Crystal record: Cu2TiSe3 (C2/m)

Cu2TiSe3 was built from Cu2HfSe3 (C2/m; itself a constructed crystal) by replacing Hf by Ti.

Method
We optimised the atoms and lattice with plane-wave r2SCAN in our DFT code, keeping the symmetry. We then ran the hybrid HSE06 (VASP) on the result.

Computing times, on virtual CPUs of a shared AMD EPYC server
Method | k-points | One run
r2SCAN (our DFT code) | 7×4×7 | 1.8 min on 2 CPUs
HISS+SOC (our DFT code) | 4×2×4 | 5.9 min on 8 CPUs
HSE06 (VASP) | 4×2×4 | not given
One run is the wall time to compute the 12-atom cell from scratch, at fixed geometry with those k-points, plus any analysis of its bands, orbitals and charges, which differs between methods.

For the thermal conductivity, force constants were fitted to randomly displaced supercells, with k-meshes of their own, for the phonons' Boltzmann equation with three-phonon, four-phonon and isotope scattering. The crystal is perfect, ordered and at its 0 K volume, and conduction and scattering by electrons are left out. With r2SCAN or PBEsol, half of about 90 measured crystals came within a fifth and nine in ten within a factor of 2, not counting the softest and most anharmonic, for which no value is given. Heat that tunnels between modes is added, by Wigner's formula. A learned potential lacks long-range dipole forces, and is typically 10 to 25% from DFT.

Structure
The crystal is monoclinic, C2/m (No. 12), with a = 18.722 Å, b = 3.759 Å, c = 6.691 Å, β = 95.1°. Its sites are Cu 4i (0.0418, 0, 0.164), 4i (0.2898, 0, 0.562); Se 4i (0.0901, 0, 0.843), 4i (0.2447, 0, 0.211), 4i (0.5828, 0, 0.359); Ti 4i (0.6468, 0, 0.058).

Properties
Property | r2SCAN | HSE06
Band gap (eV) | 0.34 | 0.89
Formation energy (eV/atom) | −0.766 | n/a
Volume per atom (Å³) | 19.54 | n/a
Mean lattice thermal conductivity at 300 K (W/(m K)) | 2.32 | n/a

In r2SCAN the gap is indirect; the valence edge is mainly Se p, Ti d and Cu d; the conduction edge is mainly Ti d. The machine-learned potential PET-OMat-S disagrees on the mean lattice thermal conductivity at 300 K, giving 1.62 W/(m K). PBEsol in our DFT code disagrees on the band gap, giving 0.08 eV.

Stability
At 0 K, r2SCAN finds no imaginary vibration at the zone centre.